Relaxed point defects in K2ZnGeO4 (Pca21)

Each is one defect in a periodic cell, named by the atoms that it adds and removes. Nearby atoms may have rearranged, and its site needn't be the most stable one. Unless it was free, the lattice is the bulk crystal's, which may come from another functional.

O in place of one K atom (Ge16K31O65Zn16, charge -2, atomic moments summing to 0.9 μB), loosely relaxed in r2SCAN:
128
Lattice="0 -11.0268 0 -11.0653 0 0 0 0 -15.8956" pbc="T T T"
Zn -8.218 -7.985 -15.855
Zn -8.218 -2.611 -15.854
K -10.817 -10.95 -15.822
Zn -2.62 -8.51 -15.843
Zn -2.618 -3.029 -15.788
O -6.466 -8.746 -15.298
O -6.436 -3.277 -15.264
O -0.915 -7.748 -15.185
O -0.903 -2.226 -15.18
O -3.762 -8.843 -14.306
O -9.289 -8.312 -14.229
O -3.721 -3.3 -14.211
O -9.245 -2.46 -14.19
K -2.671 -5.87 -14.064
K -2.703 -0.412 -14.015
K -8.044 -10.763 -13.909
Ge -5.429 -8.345 -13.916
Ge -5.414 -2.872 -13.874
Ge -11.007 -8.337 -13.819
K -8.086 -5.131 -13.83
Ge -10.959 -2.759 -13.821
O -5.642 -6.613 -13.604
O -5.616 -1.134 -13.555
O -0.256 -4.475 -13.532
O -0.493 -9.989 -13.449
O -5.864 -9.249 -12.444
O -5.874 -3.758 -12.394
O -0.204 -7.393 -12.336
O -0.259 -1.88 -12.317
Zn -5.426 -5.614 -11.938
Zn -10.997 -5.518 -11.922
Zn -5.385 -0.055 -11.949
Zn -11.036 -0.002 -11.88
K -2.587 -8.685 -11.842
K -8.193 -7.991 -11.823
K -2.599 -3.129 -11.781
K -8.179 -2.471 -11.716
O -3.596 -6.085 -11.464
O -9.181 -10.551 -11.428
O -3.57 -0.5 -11.384
O -9.179 -5.067 -11.345
O -6.635 -6.154 -10.503
O -1.114 -5.018 -10.455
O -6.592 -0.509 -10.49
O -1.089 -10.515 -10.348
Ge -8.161 -10.85 -10.007
Ge -2.638 -5.815 -9.999
K -5.374 -8.425 -9.895
Ge -8.138 -5.377 -9.943
K -10.857 -2.816 -9.859
K -5.307 -2.765 -9.914
Ge -2.624 -0.267 -9.894
K -10.793 -8.301 -9.846
O -2.185 -7.37 -9.277
O -7.82 -9.315 -9.194
O -7.678 -3.823 -9.228
O -2.189 -1.845 -9.213
O -8.919 -1.046 -8.977
O -3.47 -4.736 -8.869
O -8.897 -6.445 -8.754
O -3.491 -10.278 -8.73
K -0.211 -5.594 -7.966
Zn -2.931 -8.568 -7.936
K -5.814 -5.498 -7.903
Zn -2.917 -3.105 -7.925
Zn -8.406 -2.593 -7.896
K -0.008 -0.055 -7.906
Zn -8.402 -8.109 -7.765
K -6.018 -0.057 -7.726
O -4.617 -7.763 -7.373
O -4.605 -2.339 -7.319
O -10.152 -8.759 -7.203
O -10.123 -3.3 -7.241
O -1.852 -8.817 -6.361
O -1.796 -3.478 -6.405
O -7.267 -2.443 -6.363
O -7.225 -7.656 -6.299
K -2.956 -0.378 -6.022
Ge -0.2 -8.354 -5.891
Ge -5.55 -8.145 -5.908
K -2.962 -5.949 -5.921
Ge -0.186 -2.893 -5.929
Ge -5.592 -2.805 -5.911
K -8.552 -5.198 -5.784
O -0.014 -6.616 -5.605
O -0.124 -1.156 -5.607
O -5.276 -9.86 -5.541
O -5.303 -4.503 -5.506
O -4.986 -7.225 -4.508
O -5.117 -1.802 -4.526
O -11.025 -9.212 -4.354
O -10.847 -3.724 -4.421
K -8.596 -2.118 -4.14
Zn -5.595 -11.019 -4.023
K -8.503 -8.282 -4.009
Zn -0.148 -0.075 -3.981
Zn -0.137 -5.579 -3.949
K -2.888 -3.181 -3.918
K -2.84 -8.655 -3.801
Zn -5.789 -5.51 -3.841
O -7.43 -4.378 -3.403
O -7.363 -10.773 -3.293
O -1.905 -6.111 -3.321
O -1.881 -0.741 -3.328
O -9.825 -6.073 -2.72
O -7.023 -6.469 -2.613
O -4.381 -10.571 -2.549
O -4.408 -4.865 -2.504
O -10.02 -0.491 -2.491
K -5.681 -8.471 -2
Ge -2.955 -5.704 -1.953
Ge -8.362 -5.306 -2.037
K -0.203 -2.76 -1.958
K -5.801 -2.644 -2.022
Ge -2.881 -0.27 -1.954
Ge -8.482 -10.824 -1.932
K -0.145 -8.186 -1.916
O -8.817 -9.181 -1.376
O -8.911 -3.698 -1.359
O -3.445 -7.19 -1.11
O -3.415 -1.658 -0.993
O -2.053 -10.087 -0.946
O -2.084 -4.619 -0.848
O -7.903 -0.766 -0.567
O -8.254 -6.111 -0.364
K -5.634 -5.687 -0.202
K -10.8 -5.448 -0.06
K -5.426 -0.065 -0.043

O in place of one Zn atom (Ge16K32O65Zn15, charge +2), loosely relaxed in r2SCAN:
128
Lattice="0 -11.0268 0 -11.0653 0 0 0 0 -15.8956" pbc="T T T"
Zn -8.185 -8.032 -15.862
K -5.319 -5.536 -15.893
Zn -8.156 -2.487 -15.856
Zn -2.694 -8.528 -15.79
K -10.878 -5.474 -15.838
Zn -2.647 -2.979 -15.788
K -5.298 -0.069 -15.799
O -6.498 -8.802 -15.211
O -6.438 -3.241 -15.223
O -0.944 -2.201 -15.168
O -1.003 -7.757 -15.129
O -9.303 -7.664 -14.335
O -9.264 -2.267 -14.285
O -3.795 -8.794 -14.218
O -3.742 -3.091 -14.191
K -8.095 -5.131 -14.014
K -8.153 -10.644 -13.899
K -2.605 -5.796 -13.932
K -2.51 -0.281 -13.891
Ge -5.469 -8.332 -13.843
Ge -10.931 -8.169 -13.832
Ge -5.452 -2.788 -13.821
Ge -10.936 -2.639 -13.818
O -11.05 -9.909 -13.497
O -5.712 -6.598 -13.543
O -0.235 -4.348 -13.492
O -5.863 -1.105 -13.412
O -5.933 -9.187 -12.355
O -5.85 -3.723 -12.361
O -0.209 -7.295 -12.319
O -0.158 -1.717 -12.316
Zn -5.437 -11 -11.895
K -8.19 -7.776 -11.87
Zn -5.423 -5.556 -11.929
Zn -10.942 -5.425 -11.911
K -8.099 -2.308 -11.856
Zn -10.912 -10.882 -11.819
K -2.527 -8.56 -11.818
K -2.519 -3.047 -11.798
O -9.122 -4.889 -11.47
O -3.616 -6.031 -11.383
O -3.635 -0.449 -11.353
O -9.168 -10.193 -11.059
O -6.64 -5.998 -10.476
O -1.098 -10.415 -10.422
O -1.072 -4.975 -10.441
O -6.592 -0.337 -10.318
K -5.195 -8.222 -9.957
Ge -2.599 -5.748 -9.956
Ge -8.134 -5.127 -10.018
K -10.783 -2.778 -9.87
K -5.22 -2.682 -9.942
Ge -2.602 -0.199 -9.936
Ge -8.137 -10.764 -9.77
K -10.712 -8.157 -9.724
O -7.685 -3.536 -9.356
O -2.178 -1.787 -9.258
O -2.178 -7.305 -9.226
O -8.913 -6.102 -8.783
O -3.379 -4.687 -8.778
O -3.352 -10.213 -8.686
O -7.306 -9.3 -8.713
O -8.899 -0.775 -8.6
K -5.773 -5.405 -8.004
Zn -2.864 -8.509 -7.896
K -0.235 -5.572 -7.888
Zn -2.838 -3.024 -7.91
K -0.29 -0.16 -7.938
O -7.978 -8.373 -7.848
Zn -8.373 -2.544 -7.85
K -5.638 -0.136 -7.825
O -4.64 -7.708 -7.336
O -4.549 -2.352 -7.253
O -10.416 -8.953 -7.207
O -10.08 -3.285 -7.24
O -7.407 -8.337 -6.53
O -1.743 -3.31 -6.338
O -7.266 -2.268 -6.304
O -1.962 -8.612 -6.192
K -8.507 -5.34 -6.067
K -8.636 -10.756 -5.987
Ge -5.553 -8.333 -5.989
K -2.981 -5.798 -6.002
Ge -0.083 -2.867 -5.881
Ge -5.604 -2.75 -5.884
K -2.885 -0.392 -5.934
Ge -0.238 -8.367 -5.805
O -5.179 -9.982 -5.556
O -5.398 -4.484 -5.584
O -10.874 -6.664 -5.531
O -10.958 -1.137 -5.538
O -5.669 -7.369 -4.534
O -10.76 -3.756 -4.396
O -5.177 -1.843 -4.418
O -10.91 -9.246 -4.317
Zn -5.715 -5.469 -3.951
K -8.521 -7.967 -3.868
Zn -0.107 -5.596 -3.931
K -8.445 -2.465 -3.859
Zn -0.123 -0.098 -3.898
Zn -5.623 -0.011 -3.937
K -3.011 -8.614 -3.757
K -2.884 -3.122 -3.824
O -7.447 -10.54 -3.478
O -7.542 -5.031 -3.475
O -1.94 -6.01 -3.413
O -1.939 -0.524 -3.375
O -4.47 -10.509 -2.46
O -4.475 -5.042 -2.536
O -9.944 -0.593 -2.499
O -10.022 -6.076 -2.445
Ge -8.432 -10.81 -2.024
Ge -2.947 -5.763 -1.974
Ge -8.481 -5.301 -1.999
K -5.817 -8.284 -1.94
K -0.278 -8.29 -1.858
K -5.763 -2.76 -1.941
K -0.232 -2.797 -1.908
Ge -2.948 -0.254 -1.949
O -8.883 -9.251 -1.308
O -3.368 -7.335 -1.268
O -3.377 -1.824 -1.254
O -8.888 -3.756 -1.236
O -7.646 -6.382 -0.872
O -2.229 -4.695 -0.756
O -7.635 -0.829 -0.84
O -2.189 -10.221 -0.745
K -10.833 -10.986 0

O in place of one Zn atom (Ge16K32O65Zn15, charge -2), loosely relaxed in r2SCAN:
128
Lattice="0 -11.0268 0 -11.0653 0 0 0 0 -15.8956" pbc="T T T"
K -10.835 -11.021 -15.887
Zn -8.166 -8.019 -15.861
K -5.329 -5.518 -15.888
K -5.327 -11 -15.842
Zn -2.689 -8.463 -15.777
K -10.866 -5.424 -15.835
Zn -2.65 -2.992 -15.776
Zn -8.182 -2.504 -15.767
O -6.443 -8.728 -15.25
O -0.918 -2.252 -15.222
O -1.007 -7.67 -15.098
O -6.475 -3.263 -15.138
O -9.302 -7.714 -14.327
O -3.757 -8.751 -14.194
O -3.734 -3.289 -14.201
O -9.304 -2.262 -14.208
K -8.054 -10.679 -13.953
K -8.104 -5.182 -13.899
K -2.556 -0.305 -13.915
Ge -5.445 -8.303 -13.837
Ge -10.946 -8.177 -13.817
K -2.614 -5.809 -13.84
Ge -5.398 -2.809 -13.798
Ge -10.99 -2.687 -13.811
O -0.134 -9.91 -13.539
O -5.678 -6.571 -13.545
O -0.201 -4.406 -13.478
O -5.594 -1.072 -13.506
O -5.926 -9.221 -12.402
O -0.396 -1.752 -12.381
O -0.15 -7.34 -12.275
O -5.781 -3.677 -12.298
Zn -10.9 -10.968 -11.888
Zn -5.375 -11.022 -11.873
Zn -5.473 -5.554 -11.88
K -8.249 -7.917 -11.804
Zn -10.911 -5.472 -11.843
K -8.099 -2.426 -11.779
K -2.429 -8.597 -11.736
K -2.666 -3.044 -11.73
O -9.043 -10.561 -11.497
O -9.126 -4.828 -11.412
O -3.511 -0.291 -11.364
O -3.672 -6.076 -11.326
O -6.711 -6.117 -10.523
O -1.165 -4.977 -10.493
O -0.971 -10.479 -10.385
O -6.504 -0.608 -10.431
Ge -8.104 -10.956 -10.042
K -5.132 -8.192 -9.976
Ge -2.639 -5.764 -9.917
Ge -8.192 -5.284 -9.945
K -10.875 -2.901 -9.94
Ge -2.514 -0.187 -9.897
K -5.274 -2.777 -9.772
O -7.442 -9.157 -9.63
K -10.496 -8.373 -9.509
O -2.186 -1.818 -9.268
O -8.96 -1.327 -9.329
O -2.189 -7.318 -9.196
O -7.533 -3.87 -9.08
O -9.154 -6.246 -8.881
O -3.402 -4.677 -8.731
O -3.242 -10.217 -8.635
O -8.299 -9.861 -8.564
K -5.81 -5.62 -7.957
K -10.999 -0.31 -8.037
K -5.729 -10.75 -7.883
Zn -2.874 -2.977 -7.858
Zn -8.376 -2.556 -7.934
Zn -2.909 -8.475 -7.799
K -0.327 -5.579 -7.847
O -4.696 -7.828 -7.305
O -10.088 -3.263 -7.206
O -4.491 -2.09 -7.189
O -10.527 -9.09 -7.027
O -7.255 -1.982 -6.456
K -8.534 -5.603 -6.298
O -1.752 -3.343 -6.328
O -2.082 -8.411 -6.069
K -8.432 -10.314 -5.986
K -2.816 -0.196 -5.978
O -7.257 -7.875 -5.92
K -3.027 -5.843 -5.921
Ge -0.105 -2.842 -5.867
Ge -5.656 -2.582 -5.944
Ge -5.554 -8.172 -5.771
Ge -0.331 -8.365 -5.737
O -5.494 -4.328 -5.664
O -10.87 -6.674 -5.472
O -11.03 -1.103 -5.541
O -5.108 -9.869 -5.419
O -4.945 -7.143 -4.425
O -10.796 -3.695 -4.359
O -5.332 -1.816 -4.366
O -0.08 -9.196 -4.158
Zn -5.674 -5.393 -4.013
K -8.434 -2.417 -4.048
Zn -5.604 -10.97 -3.929
Zn -0.101 -5.554 -3.939
K -2.966 -3.075 -3.913
Zn -0.141 -0.079 -3.891
K -8.705 -7.95 -3.785
K -2.898 -8.604 -3.635
O -1.928 -5.957 -3.368
O -7.488 -4.965 -3.446
O -7.406 -10.453 -3.339
O -1.908 -0.681 -3.248
O -4.474 -4.881 -2.502
O -9.911 -0.622 -2.523
O -4.442 -10.482 -2.421
O -10.012 -6.003 -2.421
K -5.807 -8.211 -2.059
Ge -8.45 -10.813 -1.963
Ge -2.976 -5.688 -1.978
Ge -8.458 -5.257 -1.998
K -0.23 -2.803 -1.933
K -5.83 -2.697 -1.905
Ge -2.942 -0.239 -1.887
K -0.286 -8.179 -1.777
O -8.965 -9.282 -1.212
O -3.418 -7.233 -1.206
O -8.866 -3.727 -1.199
O -3.475 -1.71 -1.055
O -7.648 -6.367 -0.874
O -2.14 -10.133 -0.768
O -2.185 -4.659 -0.766
O -7.693 -0.811 -0.725

O in place of one Zn atom (Ge16K32O65Zn15, charge +1, atomic moments summing to 0.9 μB), loosely relaxed in r2SCAN:
128
Lattice="0 -11.0268 0 -11.0653 0 0 0 0 -15.8956" pbc="T T T"
Zn -8.185 -8.031 -15.866
Zn -2.698 -8.512 -15.788
K -10.888 -5.462 -15.838
Zn -2.639 -2.963 -15.779
Zn -8.149 -2.498 -15.847
K -5.304 -0.062 -15.81
O -6.5 -8.804 -15.206
O -6.426 -3.237 -15.216
O -0.932 -2.182 -15.171
O -1.005 -7.747 -15.127
O -9.305 -7.655 -14.339
O -9.255 -2.267 -14.274
O -3.796 -8.791 -14.213
O -3.731 -3.073 -14.18
K -8.09 -5.126 -14.001
K -8.153 -10.646 -13.908
K -2.609 -5.777 -13.925
K -2.511 -0.278 -13.897
Ge -5.474 -8.326 -13.84
Ge -10.931 -8.165 -13.833
Ge -5.444 -2.777 -13.81
Ge -10.934 -2.637 -13.821
O -11.032 -9.911 -13.513
O -5.706 -6.592 -13.546
O -0.235 -4.341 -13.489
O -5.855 -1.088 -13.428
O -5.841 -3.712 -12.354
O -5.94 -9.183 -12.35
O -0.203 -7.304 -12.317
O -0.16 -1.716 -12.317
Zn -5.439 -10.995 -11.899
K -8.195 -7.776 -11.877
Zn -5.43 -5.553 -11.916
Zn -10.932 -5.431 -11.911
Zn -10.915 -10.879 -11.831
K -2.524 -8.545 -11.816
K -2.512 -3.049 -11.793
K -8.093 -2.336 -11.838
O -9.107 -4.902 -11.467
O -3.606 -6.022 -11.386
O -3.634 -0.439 -11.358
O -9.174 -10.207 -11.056
O -6.641 -6.034 -10.465
O -1.101 -10.408 -10.434
O -1.065 -4.967 -10.439
O -6.599 -0.366 -10.331
K -5.183 -8.213 -9.959
Ge -2.591 -5.738 -9.962
Ge -8.13 -5.163 -10.009
K -10.766 -2.797 -9.88
K -5.216 -2.697 -9.94
Ge -2.601 -0.196 -9.939
Ge -8.137 -10.775 -9.769
K -10.713 -8.156 -9.744
O -7.675 -3.57 -9.345
O -2.173 -1.788 -9.27
O -2.181 -7.302 -9.228
O -7.31 -9.324 -8.752
O -8.952 -6.115 -8.781
O -3.374 -4.68 -8.781
O -3.34 -10.212 -8.681
O -8.898 -0.806 -8.613
K -5.759 -5.406 -8.011
K -0.275 -0.182 -7.968
Zn -2.869 -8.5 -7.886
O -7.964 -8.358 -7.867
K -0.26 -5.557 -7.887
Zn -2.837 -3.018 -7.908
Zn -8.371 -2.574 -7.844
K -5.636 -0.129 -7.825
O -4.644 -7.711 -7.317
O -4.548 -2.345 -7.251
O -10.427 -8.945 -7.221
O -10.086 -3.292 -7.228
O -7.415 -8.407 -6.505
O -1.75 -3.303 -6.334
O -7.263 -2.278 -6.301
O -1.955 -8.593 -6.188
K -8.52 -5.348 -6.079
K -8.643 -10.782 -5.999
Ge -5.561 -8.346 -5.975
K -2.972 -5.803 -5.992
Ge -0.09 -2.854 -5.875
Ge -5.598 -2.752 -5.882
K -2.866 -0.394 -5.922
Ge -0.229 -8.344 -5.799
O -5.395 -4.488 -5.592
O -10.98 -1.118 -5.557
O -5.142 -9.985 -5.547
O -10.86 -6.646 -5.536
O -5.678 -7.38 -4.518
O -10.777 -3.734 -4.383
O -5.172 -1.85 -4.414
O -10.901 -9.235 -4.32
Zn -5.726 -5.476 -3.96
K -8.521 -7.969 -3.851
Zn -0.107 -5.584 -3.926
K -8.447 -2.471 -3.864
Zn -0.124 -0.087 -3.903
Zn -5.622 -0.013 -3.94
K -3.014 -8.605 -3.755
K -2.878 -3.124 -3.814
O -7.453 -10.555 -3.489
O -7.556 -5.039 -3.479
O -1.95 -5.996 -3.413
O -1.94 -0.523 -3.366
O -4.476 -10.499 -2.458
O -4.495 -5.032 -2.535
O -9.946 -0.604 -2.506
O -10.026 -6.089 -2.437
Ge -8.436 -10.822 -2.032
Ge -2.962 -5.751 -1.981
Ge -8.489 -5.31 -1.998
K -5.822 -8.282 -1.937
K -0.283 -8.287 -1.863
K -5.763 -2.753 -1.94
K -0.231 -2.795 -1.902
Ge -2.956 -0.243 -1.947
O -8.882 -9.262 -1.31
O -3.381 -7.32 -1.265
O -8.888 -3.763 -1.229
O -3.381 -1.81 -1.242
O -7.64 -6.382 -0.872
O -2.243 -4.688 -0.754
O -7.638 -0.838 -0.843
O -2.193 -10.208 -0.745
K -10.835 -10.977 -0.017
K -5.324 -5.532 0.001

O in place of one Zn atom (Ge16K32O65Zn15, charge -1, atomic moments summing to 0.9 μB), loosely relaxed in r2SCAN:
128
Lattice="0 -11.0268 0 -11.0653 0 0 0 0 -15.8956" pbc="T T T"
Zn -8.193 -8.034 -15.879
Zn -2.705 -8.491 -15.787
K -10.86 -5.444 -15.827
Zn -2.63 -2.987 -15.757
Zn -8.152 -2.53 -15.793
K -5.308 -0.012 -15.799
O -6.491 -8.761 -15.219
O -6.432 -3.269 -15.157
O -0.894 -2.241 -15.198
O -1.035 -7.688 -15.1
O -9.333 -7.662 -14.359
O -3.79 -8.834 -14.216
O -9.263 -2.386 -14.21
O -3.713 -3.1 -14.149
K -8.135 -10.679 -13.969
K -2.655 -5.784 -13.909
K -8.074 -5.173 -13.946
K -2.517 -0.322 -13.919
Ge -5.456 -8.32 -13.843
Ge -10.956 -8.171 -13.834
Ge -5.421 -2.784 -13.781
Ge -10.966 -2.71 -13.802
O -0.051 -9.92 -13.563
O -5.64 -6.58 -13.56
O -0.286 -4.407 -13.468
O -5.816 -1.085 -13.436
O -5.928 -9.191 -12.366
O -0.169 -7.358 -12.279
O -5.788 -3.691 -12.298
O -0.272 -1.759 -12.344
Zn -5.401 -11.002 -11.894
Zn -10.931 -10.934 -11.898
K -8.246 -7.859 -11.902
Zn -5.432 -5.559 -11.896
Zn -10.951 -5.475 -11.869
K -2.503 -8.572 -11.771
K -8.082 -2.404 -11.803
K -2.591 -3.076 -11.727
O -9.14 -4.853 -11.466
O -9.074 -10.457 -11.384
O -3.63 -6.077 -11.355
O -3.577 -0.405 -11.382
O -6.691 -6.093 -10.538
O -1.039 -10.455 -10.44
O -1.115 -4.989 -10.432
O -6.522 -0.375 -10.32
Ge -8.179 -10.949 -9.963
Ge -8.174 -5.249 -10.016
K -5.196 -8.248 -9.933
Ge -2.633 -5.753 -9.922
K -10.809 -2.869 -9.883
Ge -2.563 -0.201 -9.936
K -5.263 -2.689 -9.805
K -10.668 -8.268 -9.628
O -7.74 -8.325 -9.274
O -2.167 -1.8 -9.271
O -2.205 -7.299 -9.174
O -7.618 -3.748 -9.232
O -8.998 -1.102 -8.978
O -9.074 -6.249 -8.901
O -3.448 -4.646 -8.798
O -3.307 -10.196 -8.712
O -8.001 -9.576 -8.701
K -5.829 -5.604 -7.976
K -0.173 -0.21 -7.97
Zn -2.857 -3.001 -7.885
K -5.673 -10.837 -7.755
Zn -2.923 -8.49 -7.805
K -0.292 -5.61 -7.844
Zn -8.368 -2.615 -7.847
O -4.7 -7.833 -7.299
O -10.044 -3.36 -7.175
O -4.468 -2.128 -7.197
O -10.447 -8.986 -7.143
O -1.723 -3.369 -6.366
O -7.208 -2.009 -6.438
K -8.52 -5.723 -6.228
O -2.03 -8.539 -6.111
K -8.495 -10.396 -6.044
O -7.258 -8.014 -5.921
K -3 -5.893 -5.91
Ge -0.083 -2.88 -5.868
Ge -5.61 -2.62 -5.928
K -2.817 -0.258 -5.915
Ge -0.28 -8.387 -5.796
Ge -5.544 -8.211 -5.76
O -5.473 -4.367 -5.668
O -10.979 -1.139 -5.564
O -10.923 -6.678 -5.478
O -5.027 -9.882 -5.384
O -4.949 -7.168 -4.426
O -5.261 -1.833 -4.371
O -10.82 -3.708 -4.34
O -11.039 -9.242 -4.245
Zn -5.652 -5.414 -4.004
K -8.421 -2.467 -4.027
Zn -5.592 -10.99 -3.921
Zn -0.108 -5.571 -3.927
K -2.908 -3.108 -3.893
Zn -0.103 -0.112 -3.906
K -8.668 -7.993 -3.761
K -2.893 -8.632 -3.665
O -7.51 -5.083 -3.508
O -7.41 -10.522 -3.361
O -1.928 -5.97 -3.331
O -1.899 -0.642 -3.286
O -4.47 -4.889 -2.497
O -9.909 -0.657 -2.515
O -4.449 -10.51 -2.396
O -10.026 -6.02 -2.409
K -5.813 -8.249 -2.052
Ge -8.445 -10.844 -1.968
Ge -8.454 -5.288 -2.027
Ge -2.986 -5.709 -1.949
K -0.211 -2.832 -1.91
K -5.794 -2.681 -1.91
Ge -2.929 -0.252 -1.904
K -0.298 -8.217 -1.826
O -8.795 -3.714 -1.284
O -8.962 -9.301 -1.24
O -3.444 -7.262 -1.204
O -3.42 -1.751 -1.1
O -7.66 -6.378 -0.873
O -2.136 -10.156 -0.77
O -2.231 -4.7 -0.692
O -7.696 -0.808 -0.698
K -10.842 -11.025 -0.029
K -5.355 -5.534 -0.023

O in place of one Ge atom (Ge15K32O65Zn16, charge -2), loosely relaxed in r2SCAN:
128
Lattice="0 -11.0268 0 -11.0653 0 0 0 0 -15.8956" pbc="T T T"
K -10.882 -10.923 -15.862
K -5.281 -0.076 -15.885
Zn -2.713 -8.689 -15.796
Zn -2.604 -3.112 -15.828
Zn -8.162 -2.592 -15.751
K -10.692 -5.859 -15.509
O -6.237 -8.708 -15.398
O -0.918 -2.263 -15.277
O -0.862 -8.274 -15.227
O -6.456 -3.367 -15.143
O -8.784 -7.191 -14.438
O -3.725 -8.962 -14.195
O -3.711 -3.18 -14.238
O -9.3 -2.257 -14.225
K -8.106 -10.488 -14.046
K -2.675 -0.463 -13.958
Ge -5.38 -8.348 -13.89
O -0.55 -8.523 -13.824
Ge -5.402 -2.845 -13.819
Ge -11.003 -2.655 -13.846
K -2.42 -6.017 -13.729
O -0.511 -10.008 -13.589
O -5.287 -6.617 -13.527
K -8.07 -5.012 -13.499
O -5.753 -1.127 -13.521
O -0.235 -4.331 -13.384
O -6.036 -9.246 -12.504
O -0.411 -1.653 -12.453
O -5.739 -3.705 -12.298
K -8.878 -7.912 -12.055
Zn -5.444 -11.012 -11.957
Zn -11.022 -10.866 -11.923
Zn -5.39 -5.586 -11.881
K -2.409 -8.556 -11.846
K -2.641 -3.031 -11.799
K -8.074 -2.264 -11.83
O -0.352 -7.112 -11.718
Zn -11.051 -5.332 -11.66
O -9.153 -10.626 -11.432
O -3.629 -0.46 -11.397
O -3.681 -6.142 -11.12
O -9.328 -4.544 -11.041
O -6.854 -6.075 -10.682
O -1.072 -10.467 -10.38
O -6.595 -0.444 -10.434
O -1.283 -4.626 -10.26
K -5.441 -8.261 -10.07
Ge -8.153 -10.746 -9.972
Ge -2.644 -0.152 -9.958
Ge -8.161 -5.182 -9.885
K -5.236 -2.666 -9.861
K -10.868 -2.517 -9.935
Ge -2.646 -5.64 -9.774
K -10.902 -8.264 -9.603
O -7.805 -9.189 -9.214
O -7.478 -3.758 -9.054
O -2.251 -1.671 -9.141
O -3.465 -10.044 -8.878
O -2.085 -7.028 -8.813
O -8.885 -0.803 -8.766
O -3.572 -4.589 -8.662
O -8.811 -6.263 -8.619
K -0.12 -5.415 -7.978
K -5.754 -10.889 -7.941
Zn -2.917 -8.482 -7.868
K -5.828 -5.589 -7.942
Zn -2.918 -2.962 -7.852
Zn -8.365 -2.486 -7.906
K -0.22 -0.053 -7.886
Zn -8.422 -8.001 -7.819
O -4.674 -7.83 -7.303
O -10.107 -3.168 -7.298
O -4.591 -2.122 -7.209
O -10.05 -8.863 -7.109
O -1.768 -8.909 -6.339
O -1.752 -3.143 -6.303
O -7.308 -2.254 -6.287
O -7.331 -7.809 -6.215
K -2.935 -5.852 -6.078
K -8.436 -10.724 -5.991
K -8.521 -5.159 -6.004
Ge -0.135 -8.375 -5.854
Ge -5.633 -8.217 -5.867
Ge -0.06 -2.768 -5.899
Ge -5.63 -2.7 -5.893
K -2.972 -0.347 -5.944
O -11.028 -6.626 -5.633
O -5.305 -4.424 -5.617
O -5.382 -9.941 -5.521
O -10.799 -1.065 -5.524
O -5.121 -7.274 -4.455
O -10.718 -3.732 -4.465
O -5.245 -1.868 -4.369
O -10.878 -9.193 -4.302
Zn -0.129 -5.572 -3.999
Zn -5.634 -5.451 -3.956
K -2.93 -3.196 -3.866
K -8.454 -2.368 -3.863
Zn -0.088 -0.067 -3.882
Zn -5.676 -0.03 -3.943
K -2.848 -8.668 -3.831
K -8.457 -8.032 -3.746
O -7.456 -4.833 -3.58
O -1.916 -0.601 -3.463
O -7.502 -10.626 -3.418
O -1.956 -5.929 -3.447
O -9.984 -6.027 -2.557
O -4.439 -10.613 -2.524
O -4.45 -5.057 -2.424
O -9.991 -0.623 -2.423
K -5.619 -8.356 -2.052
Ge -8.399 -5.321 -2.143
Ge -2.906 -5.814 -1.952
Ge -2.933 -0.389 -2.03
Ge -8.455 -10.879 -1.937
K -0.133 -3.004 -1.862
K -5.807 -2.836 -1.909
K -0.19 -8.25 -1.844
O -7.445 -6.622 -1.449
O -3.186 -7.459 -1.339
O -3.344 -1.97 -1.339
O -8.842 -9.338 -1.178
O -8.763 -3.878 -1.185
O -2.217 -10.355 -0.82
O -7.637 -0.951 -0.807
O -2.125 -4.857 -0.678
Zn -8.022 -7.906 -0.022
K -5.469 -5.69 -0.008
